Relaxed structures from a DFT study of randomly placed Cl atoms on N sites in HfN (Fm-3m); 5.8 per 100 lattice sites, or 12% of the N sites

They can include metastable forms, forms that only their symmetry keeps from distorting, and reference structures, such as a clean host or a free molecule. Many lattices were held, and may come from another functional. Learned potentials proposed many of the starting structures, and made any amorphous part.

A periodic cell (12 Cl, 104 Hf and 92 N atoms), relaxed in PBEsol with the lattice free:
208
Lattice="6.8546 -9.1441 6.8471 -11.4168 -6.8571 -0.0063 4.5673 -6.8686 -11.4236" pbc="T T T"
Hf -2.279 -11.418 -9.166
N -4.546 -16 -9.129
N -6.753 -13.744 -9.128
Hf -4.559 -13.7 -9.103
N -2.302 -13.711 -9.142
N 0 -11.506 -9.147
N -4.527 -11.424 -9.135
Hf 2.281 -11.444 -9.105
Hf -0.03 -9.365 -9.118
Hf 4.593 -9.158 -9.121
N -2.299 -9.122 -9.139
N 2.263 -9.128 -9.052
Hf 2.537 -6.821 -9.083
Hf -0.038 -13.697 -8.922
N 0.032 -18.336 -6.852
Hf -2.261 -18.149 -6.864
Hf 0.179 -16.06 -6.864
N 2.327 -16.01 -6.851
Cl -2.268 -15.785 -6.862
N -4.571 -13.711 -6.862
Hf 6.659 -13.724 -6.863
Hf -2.3 -13.41 -6.853
Hf -4.365 -11.395 -6.889
Hf 0.003 -11.401 -6.852
N -2.21 -11.287 -6.873
N -4.571 -9.138 -6.869
Hf -2.281 -9.13 -6.882
N -0.004 -9.127 -6.865
Hf 2.268 -9.15 -6.856
N 2.277 -6.872 -6.89
Hf -4.723 -16.065 -6.849
N 0 -13.709 -6.792
Hf 2.281 -13.712 -6.826
N 4.503 -13.701 -6.783
N 6.819 -11.453 -6.835
Cl -6.858 -11.444 -6.783
N 2.267 -11.432 -6.837
Hf 4.541 -11.419 -6.8
N 4.517 -9.224 -6.827
Hf 4.583 -7.076 -6.829
Hf 2.045 -4.594 -6.842
Hf 4.522 -15.997 -6.666
Hf -0.004 -6.854 -6.684
Cl -0.125 -20.539 -4.773
Hf 6.872 -16.024 -4.823
N -4.591 -6.88 -4.699
Hf 2.325 -6.853 -4.748
Hf -2.319 -6.836 -4.675
N 2.261 -18.283 -4.581
N 6.855 -18.218 -4.584
Hf -0.025 -18.065 -4.559
N -4.582 -15.992 -4.584
Hf 2.26 -16.001 -4.565
N -0.028 -15.93 -4.587
Hf -4.55 -13.716 -4.63
N -2.291 -13.729 -4.589
Hf -0.02 -13.743 -4.592
N 2.266 -13.718 -4.563
N -4.584 -11.449 -4.613
Hf -2.301 -11.443 -4.589
N 0 -11.441 -4.631
Hf 2.29 -11.442 -4.579
N 4.559 -11.436 -4.554
Hf 6.844 -11.41 -4.583
N -6.843 -9.177 -4.6
Hf -4.592 -9.192 -4.597
Hf -0.006 -9.17 -4.6
N 2.287 -9.157 -4.582
N -2.306 -9.145 -4.618
N -0.003 -6.875 -4.616
N 4.592 -6.873 -4.571
N 2.291 -4.578 -4.563
Hf 2.412 -20.563 -4.537
N -2.306 -18.328 -4.528
Hf 4.555 -18.283 -4.545
N 4.554 -16.01 -4.512
N 9.124 -15.97 -4.507
Hf 4.547 -13.727 -4.525
N 6.73 -13.725 -4.544
Hf 4.569 -9.148 -4.531
Hf -0.017 -4.552 -4.544
Hf -2.321 -16.045 -4.394
Hf 8.844 -13.736 -4.258
Hf -6.849 -11.458 -4.315
Hf -4.855 -6.837 -2.594
Hf -0.005 -11.463 -2.487
N 0.017 -9.154 -2.481
Hf -0.185 -6.836 -2.528
Hf 0.041 -20.574 -2.353
Hf -2.297 -9.461 -2.372
Hf -2.252 -18.292 -2.271
N 0.006 -18.266 -2.301
Hf 2.267 -18.306 -2.296
Hf -4.555 -16.044 -2.317
Hf 0.015 -16.012 -2.316
N 2.207 -15.996 -2.293
Hf 4.327 -15.997 -2.311
Cl 6.849 -16.006 -2.326
N -4.492 -13.763 -2.32
Hf -2.268 -13.722 -2.309
N -0.01 -13.744 -2.32
Hf 2.257 -13.695 -2.286
N 4.533 -13.721 -2.281
Hf 6.784 -13.477 -2.258
N -2.277 -11.574 -2.301
Hf -4.569 -11.473 -2.335
N 2.263 -11.518 -2.281
Hf 4.544 -11.423 -2.308
N 6.845 -11.364 -2.276
Hf 2.314 -9.396 -2.308
Hf -6.856 -9.16 -2.289
N -4.598 -9.166 -2.319
N -9.083 -9.071 -2.289
N 4.586 -9.145 -2.292
N -6.96 -6.88 -2.289
Hf 4.796 -6.884 -2.326
Hf -2.231 -4.756 -2.319
N 0.031 -4.515 -2.295
Hf 2.274 -4.358 -2.271
Hf 0.188 -2.223 -2.335
N -2.27 -16.015 -2.241
N 9.087 -13.703 -2.157
N -6.859 -11.461 -2.2
Cl 2.267 -6.879 -2.189
Cl -2.542 -7.093 -2.113
Hf -0.13 -9.081 -0.384
Hf -0.005 -13.926 -0.051
N 4.67 -11.442 -0.076
Hf -4.556 -9.392 -0.055
Hf 4.625 -9.152 -0.053
N -6.842 -9.135 -0.062
Cl -4.538 -6.871 -0.066
N 4.736 -6.873 -0.05
Cl 0.279 -6.767 -0.08
N -2.273 -18.312 -0.013
Hf 0.005 -18.099 -0.042
N -4.52 -16.012 -0.028
Hf -2.271 -16.029 -0.031
N 0.011 -16.016 -0.028
Hf 2.284 -16.005 -0.013
N 4.567 -16 -0.043
Hf -4.505 -13.753 -0.018
N -2.254 -13.752 -0.035
N 2.282 -13.707 -0.009
Hf 4.575 -13.743 -0.028
N 6.779 -13.706 0.009
N -4.601 -11.537 -0.029
Hf -2.457 -11.466 -0.008
Hf -6.838 -11.436 -0.025
Hf 2.53 -11.416 0.004
Hf 6.868 -11.404 0.011
N -2.327 -9.179 -0.014
Hf -9.123 -9.135 0.024
N 2.301 -9.144 -0.005
N -9.198 -6.841 -0.005
Hf -7.056 -6.844 0.018
N -6.818 -4.57 0.003
N 2.3 -4.579 0.037
N -2.299 -4.527 0.031
Hf -0.054 -4.361 -0.032
Hf -4.54 -4.341 -0.026
N -0.014 -2.265 -0.006
Hf 0.002 -0.164 0.001
Cl 0.045 -11.444 0.065
Hf 2.621 -6.898 0.317
Hf -2.086 -6.842 0.297
Hf -2.307 -2.213 0.259
N -4.504 -13.732 2.135
Hf 4.609 -11.433 2.094
Hf -6.833 -9.184 2.092
Hf -2.234 -18.319 2.246
N -2.27 -16.027 2.229
Hf -2.233 -13.732 2.22
N 4.573 -13.693 2.23
Cl 0.05 -9.184 2.179
N 4.723 -9.162 2.235
N -4.637 -9.111 2.241
Hf 4.642 -6.862 2.17
Hf -4.532 -16.034 2.257
Hf -0.025 -16.014 2.256
N 0.021 -13.822 2.256
Hf 2.314 -13.702 2.262
N -6.828 -11.435 2.255
Hf -4.564 -11.42 2.29
N -2.246 -11.444 2.256
N 2.291 -11.436 2.265
N 6.894 -11.44 2.272
Hf -2.505 -9.184 2.273
Hf 2.593 -9.182 2.302
Hf 2.316 -4.554 2.318
N 0.019 -4.48 2.313
N -2.297 -6.885 2.429
N 2.294 -6.869 2.404
Hf -0.027 -6.618 2.44
Hf -0.005 -11.709 2.527
Hf -4.298 -13.738 4.235
N -4.497 -15.962 4.532
Hf -2.273 -16.007 4.53
Hf 2.058 -11.42 4.525
N 2.261 -9.153 4.471
N -2.2 -13.726 4.554
Hf -0.01 -13.741 4.586
N 2.275 -13.734 4.559
Cl 4.535 -11.536 4.604
Hf -2.286 -11.435 4.559
Hf 4.641 -9.155 4.552
N -0.089 -11.432 4.672
Cl 4.638 -6.786 4.697

A periodic cell (12 Cl, 104 Hf and 92 N atoms), relaxed in PBEsol with the lattice free:
208
Lattice="-11.428 -0.0322 -6.8267 -4.5566 9.1092 9.1211 4.627 9.1756 -9.1524" pbc="T T T"
Hf -6.79 9.121 -15.936
N -6.758 9.163 -13.688
Hf -4.481 9.158 -13.688
Hf -4.473 6.912 -11.431
Hf -8.793 7.046 -11.421
N -6.646 6.997 -11.414
N -9.05 9.201 -11.428
Hf -6.746 9.183 -11.421
N -4.483 9.177 -11.422
Hf -2.222 9.151 -11.436
N 0.054 9.16 -11.43
Hf -9.012 11.435 -11.416
N -6.752 11.441 -11.426
Hf -4.503 11.442 -11.408
Hf -2.252 11.427 -9.366
N -4.509 6.963 -9.15
N -2.238 9.155 -9.158
Hf 0.036 9.219 -9.165
Hf -6.772 11.438 -9.163
N -6.739 4.545 -9.125
N -9.109 6.849 -9.114
Hf -6.809 6.861 -9.107
Hf -2.227 6.873 -9.141
Hf -8.885 9.102 -9.131
N -6.733 9.16 -9.132
Hf -4.502 9.169 -9.144
N 2.338 9.179 -9.148
N -8.941 11.408 -9.145
N -4.508 11.431 -9.144
Hf -9.021 13.71 -9.131
N -6.762 13.709 -9.143
Hf -8.894 4.611 -8.853
Hf 0.024 7.064 -7.013
N 0.062 9.267 -7.005
N -4.641 4.551 -6.854
Hf -2.486 4.568 -6.89
N -2.32 6.833 -6.877
Hf -4.6 6.851 -6.879
N 2.355 6.917 -6.856
Hf -2.276 8.981 -6.854
N -9.116 9.117 -6.859
Hf -6.833 9.098 -6.863
N -4.557 9.114 -6.873
Hf 2.379 9.166 -6.886
Hf -9.061 11.393 -6.87
N -6.853 11.383 -6.897
Hf -4.717 11.392 -6.877
Cl -2.198 11.531 -6.907
Hf 0.316 11.522 -6.905
N 2.447 11.463 -6.886
Hf -11.302 13.686 -6.869
N -9.038 13.704 -6.871
Hf -6.776 13.701 -6.887
N -4.482 13.704 -6.861
N -11.317 15.971 -6.853
Hf -9.049 15.97 -6.853
N -6.795 15.962 -6.862
Hf -9.161 2.238 -6.79
Hf -6.852 4.564 -6.825
N -6.85 6.845 -6.83
Hf -9.114 6.855 -6.804
N -11.427 2.23 -6.715
N -6.883 2.249 -6.724
Hf -11.45 4.535 -6.669
N -9.143 4.544 -6.721
N -11.418 6.821 -6.68
Hf -11.395 9.109 -6.637
Hf 0.077 9.472 -4.9
Hf -11.37 11.374 -4.697
N -9.085 11.398 -4.708
Hf -4.683 4.551 -4.573
N -2.616 4.559 -4.561
Hf -0.574 4.803 -4.606
Hf -6.895 6.819 -4.583
N -4.696 6.803 -4.572
Hf -2.538 6.842 -4.585
N -2.265 8.978 -4.562
Hf -9.116 9.093 -4.573
N -6.849 9.076 -4.591
Hf -4.598 9.087 -4.601
Hf -2.33 11.096 -4.559
N -4.581 11.257 -4.608
Hf -6.821 11.355 -4.634
N 0.083 11.571 -4.611
Hf -4.77 13.386 -4.61
N -11.223 13.685 -4.588
Hf -9.054 13.708 -4.605
N -6.865 13.692 -4.604
Cl -2.247 13.679 -4.626
Hf 0.318 13.723 -4.609
Cl -4.379 15.852 -4.605
Hf -11.32 15.994 -4.586
N -9.079 15.999 -4.591
Hf -6.917 16.016 -4.595
Hf -6.908 2.244 -4.537
Hf -11.42 2.257 -4.531
N -9.165 2.257 -4.521
N -4.673 2.294 -4.507
N -11.412 4.534 -4.49
Hf -9.143 4.538 -4.547
N -6.917 4.541 -4.542
Cl 2.079 4.589 -4.542
Hf -11.394 6.801 -4.534
N -9.136 6.815 -4.534
N -11.389 9.06 -4.491
Cl 0.124 7.095 -4.446
Hf -8.859 11.383 -2.604
Cl -0.039 9.212 -2.365
Hf 0.369 11.704 -2.35
N -4.481 13.691 -2.403
Hf -4.591 2.25 -2.268
N -6.867 2.268 -2.343
N -2.293 2.268 -2.281
Cl 0.076 4.395 -2.349
N -13.594 4.544 -2.278
N -9.15 4.54 -2.286
Hf -6.897 4.549 -2.269
N -4.654 4.537 -2.281
Hf -13.669 6.796 -2.254
N -11.407 6.769 -2.259
Hf -9.126 6.818 -2.281
N -6.88 6.815 -2.309
Hf -4.635 6.807 -2.263
N -2.374 6.764 -2.251
Hf -11.368 8.937 -2.261
Hf -2.542 8.876 -2.293
N -9.103 9.109 -2.292
Hf -6.861 9.074 -2.288
N -4.676 9.066 -2.288
Hf -13.617 11.05 -2.267
N -6.781 11.379 -2.294
Hf -4.68 11.371 -2.333
N -9.011 13.714 -2.307
Hf -6.783 13.722 -2.299
N 0.099 13.821 -2.328
Hf -11.178 13.94 -2.295
N -6.772 15.994 -2.307
Hf 0.107 16.008 -2.295
N -2.204 16.084 -2.306
Hf -11.396 4.523 -2.246
Hf -2.475 4.566 -2.242
N -13.667 8.937 -2.24
Cl -2.093 11.414 -2.206
Cl -11.247 11.464 -2.161
Hf -2.206 13.949 -2.104
Hf -4.516 16.013 -2.114
Hf 0.005 1.987 -2.007
Hf -0.025 6.756 -1.976
Hf -4.552 13.688 -0.218
N -6.841 4.558 -0.098
N -9.134 6.745 -0.083
Cl -9.173 11.414 -0.096
N -4.458 11.397 -0.08
N 0.072 11.429 -0.082
N -4.575 2.286 -0.013
Hf -2.274 2.284 -0.01
Hf -9.122 4.512 -0.002
Hf -4.57 4.533 0.01
N -2.308 4.551 0.026
N -13.669 6.788 0.032
Hf -11.407 6.806 0.028
N -4.574 6.824 -0.006
Hf -2.292 6.824 0.025
Hf -6.849 6.852 -0.033
Hf -9.154 8.905 -0.009
N -11.419 9.073 0.032
N -6.863 9.131 -0.023
Hf -4.556 9.103 -0.004
N -2.263 9.087 -0.006
Hf -6.633 11.411 0.027
N -6.83 13.697 -0.041
N -2.193 13.711 -0.001
Hf -9.1 13.928 -0.012
N -4.483 16.024 0
Hf -2.177 16.03 -0.006
Hf -13.669 9.048 0.067
N -13.809 11.357 0.054
Hf -2.25 11.362 0.239
Hf -11.675 11.323 0.274
Hf -6.851 4.828 2.017
Hf -9.16 6.834 2.066
Hf -4.566 11.149 2.103
Hf -1.915 13.779 2.088
N -4.562 4.587 2.271
Hf -2.258 4.577 2.267
Hf -4.537 6.833 2.267
N -2.25 6.834 2.297
N -6.848 6.938 2.275
N -4.537 9.021 2.269
N -13.697 9.055 2.34
Hf -11.4 9.058 2.305
N -9.138 9.099 2.27
Hf -6.876 9.121 2.265
Hf -2.242 9.087 2.28
N -6.85 11.392 2.276
Cl -4.419 13.653 2.252
Hf -9.143 11.359 2.442
N -2.259 11.439 2.375
N -4.419 6.81 4.558
Hf -6.556 7.058 4.568
Hf -4.53 9.007 4.563
N -11.432 9.102 4.574
Hf -9.185 9.219 4.567
N -6.863 9.174 4.558
Hf -7.06 11.386 4.555
Cl -4.574 11.557 4.596
Hf -6.85 9.1 6.846
N -4.53 8.994 6.876

A periodic cell (12 Cl, 104 Hf and 92 N atoms), relaxed in PBEsol with the lattice free:
208
Lattice="0.0019 -9.1369 9.1297 -4.5233 9.1363 9.1281 -13.7381 -2.3244 -2.3256" pbc="T T T"
Hf -11.541 -2.332 -0.08
N -11.581 -0.162 -0.073
Hf -13.765 -4.439 -0.033
N -13.772 -2.303 -0.028
N -9.22 -2.323 -0.047
Hf -6.813 -2.275 0.008
Hf -9.398 -0.267 0.01
N -2.234 0.013 0.011
Hf -13.807 -0.108 0.203
Hf -4.393 -0.055 0.276
N -13.748 -4.639 2.223
Hf -11.464 -4.623 2.237
N -9.174 -4.596 2.233
N -11.472 -2.39 2.237
N -6.88 -2.316 2.24
Hf -13.923 2.25 2.244
Hf -13.759 -2.362 2.263
Hf -9.157 -2.324 2.267
Hf -4.584 -2.3 2.3
N -2.298 -2.301 2.299
Hf -11.438 -0.245 2.263
N -13.723 -0.051 2.311
N -9.173 0.014 2.257
Hf -2.284 -0.017 2.295
Hf -4.558 2.291 2.311
N -2.31 2.258 2.291
Hf -13.742 -6.906 2.41
Hf -6.87 -0.031 2.443
N -4.563 -0.002 2.402
Hf -6.882 -4.605 2.472
Hf -8.893 2.312 2.525
N -11.457 -4.62 4.442
Hf -6.859 -2.276 4.366
Hf -6.804 2.261 4.419
N -13.74 -6.883 4.547
Hf -11.481 -6.927 4.488
N -9.172 -6.882 4.48
Hf -13.749 -4.606 4.484
Hf -9.161 -4.565 4.523
N -13.717 -2.329 4.454
Hf -11.415 -2.312 4.515
N -9.129 -2.307 4.534
N -11.42 -0.054 4.527
N -15.92 -0.038 4.524
Hf -13.704 -0.036 4.496
Hf -9.143 -0.038 4.544
N -13.712 2.241 4.473
Hf -15.987 2.256 4.494
Hf -13.728 4.511 4.506
N -6.868 -4.568 4.608
Hf -4.574 -4.55 4.583
N -2.289 -4.55 4.573
N -4.573 -2.284 4.588
Hf -2.279 -2.285 4.553
N -6.827 -0.021 4.602
Hf -4.54 -0.013 4.582
N -2.279 -0.019 4.579
N -9.113 2.267 4.644
N -4.548 2.278 4.575
Hf -2.285 2.253 4.581
N -11.405 4.54 4.556
N -2.344 4.54 4.555
Hf -9.07 4.577 4.576
N -6.813 4.581 4.575
Hf -4.562 4.573 4.587
Hf -11.415 2.203 4.66
Hf -9.171 -6.86 6.586
Hf -11.434 -4.61 6.58
Hf -13.696 -2.327 6.579
Hf -13.742 2.212 6.643
Hf -11.453 4.568 6.623
Hf -11.26 -9.22 6.736
N -11.472 -6.92 6.662
Hf -13.779 -6.672 6.741
Cl -13.756 -9.205 6.788
N -9.196 -9.172 6.801
N -6.873 -6.977 6.828
Hf -4.56 -6.614 6.827
Hf -6.903 -4.807 6.802
N -9.168 -4.598 6.84
Hf -2.266 -4.596 6.838
N -13.715 -4.533 6.795
N -4.556 -4.452 6.843
N -15.965 -2.329 6.812
N -11.485 -2.322 6.809
Hf -9.341 -2.31 6.78
Hf -4.326 -2.253 6.845
N -2.204 -2.28 6.839
Hf -15.982 -0.059 6.809
N -13.688 -0.063 6.76
Hf -11.412 -0.044 6.793
N -9.111 -0.04 6.81
N -4.498 -0.016 6.844
Hf -6.8 0.054 6.839
N -16.003 2.219 6.754
Hf -4.318 2.211 6.835
Hf -9.279 2.252 6.807
Hf -15.989 4.489 6.789
N -13.72 4.524 6.798
N -4.54 4.547 6.76
Hf -6.839 4.853 6.822
N -2.301 -6.86 6.851
Cl -6.833 -2.353 6.869
Hf -2.259 0.007 6.851
N -11.444 2.252 6.863
Cl -6.783 2.441 6.89
N -9.146 4.49 6.862
Hf -9.14 6.641 6.85
Hf -11.785 -7.193 8.755
Hf -4.526 4.564 8.866
Cl -6.919 -8.983 9.048
N -13.886 -7.065 9.04
Cl -9.242 -6.85 9.14
N -4.57 -6.84 9.139
Hf -2.498 -6.844 9.109
Hf -6.63 -6.554 9.134
Hf -13.966 -4.884 9.096
Cl -11.422 -4.711 9.123
N -2.302 -4.562 9.111
Hf -4.547 -4.509 9.122
N -6.741 -4.391 9.128
Hf -16.166 -2.357 9.09
Cl -13.614 -2.421 9.096
Hf -2.262 -2.257 9.133
N -8.954 -2.182 9.098
N -4.528 -2.25 9.136
Hf -11.121 -2.135 9.099
N -15.993 -0.091 9.072
N -11.36 -0.074 9.096
Hf -13.757 0.047 9.06
Hf -9.007 -0.006 9.12
Hf -4.516 0.014 9.097
Hf -15.845 2.187 9.074
N -8.943 2.279 9.111
N -4.52 2.292 9.13
Cl -13.434 2.429 9.066
Cl -11.459 4.438 9.114
N -16.104 4.5 9.078
Hf -8.912 4.572 9.122
N -6.757 4.562 9.146
Hf -13.993 4.765 9.088
N -9.067 6.847 9.137
N -4.535 6.754 9.108
Hf -6.818 6.853 9.143
Hf -4.539 8.887 9.139
Hf -8.883 -4.318 9.15
N -6.769 0.015 9.168
Hf -11.067 1.987 9.151
Hf -6.773 -2.217 9.382
Hf -6.773 2.258 9.372
Cl -11.371 -6.826 11.213
Hf -15.964 -0.054 11.333
N -6.757 -6.848 11.36
Hf -16.001 -4.611 11.372
N -13.681 -4.612 11.351
N -9.106 -4.554 11.432
N -4.558 -4.557 11.432
Hf -2.301 -4.612 11.4
Hf -6.828 -4.549 11.445
N -15.974 -2.338 11.365
Hf -9.105 -2.284 11.425
Hf -4.521 -2.29 11.45
N -2.345 -2.325 11.413
N -11.403 -2.207 11.379
N -13.688 -0.059 11.361
N -4.574 -0.097 11.414
Hf -11.413 -0.023 11.397
N -9.08 0.003 11.373
Hf -6.794 0.029 11.448
Hf -4.495 2.043 11.434
N -16.003 2.231 11.357
N -11.385 2.253 11.389
Hf -9.098 2.301 11.42
Cl -4.547 4.53 11.369
N -9.2 4.568 11.414
N -6.814 -2.259 11.509
Hf -13.731 2.237 11.5
N -6.794 2.312 11.498
Hf -7.042 4.588 11.46
Hf -11.376 -4.323 11.624
Hf -13.705 -2.326 11.599
Hf -9.092 0.006 13.497
N -15.992 -4.612 13.642
Hf -16.023 -2.335 13.647
N -15.998 -0.068 13.613
Hf -13.719 -0.044 13.61
N -11.407 -0.008 13.574
N -4.522 2.266 13.611
N -13.725 -2.334 13.71
Hf -11.378 -2.28 13.683
N -9.11 -2.257 13.704
N -4.548 -2.286 13.699
Hf -6.842 -2.244 13.708
N -6.819 0.015 13.709
Hf -4.528 -0.016 13.703
Hf -11.35 2.266 13.662
N -9.105 2.28 13.696
Hf -6.838 2.293 13.7
Hf -11.663 -0.051 15.683
Hf -4.539 2.3 15.74
N -16.009 -2.353 15.901
Hf -13.703 -2.351 15.897
N -11.408 -2.3 15.946
Hf -4.519 -2.283 15.944
N -6.826 -2.154 15.984
Cl -9.172 0.018 16.044
Hf -6.611 0.013 15.982
N -4.481 0.013 15.997
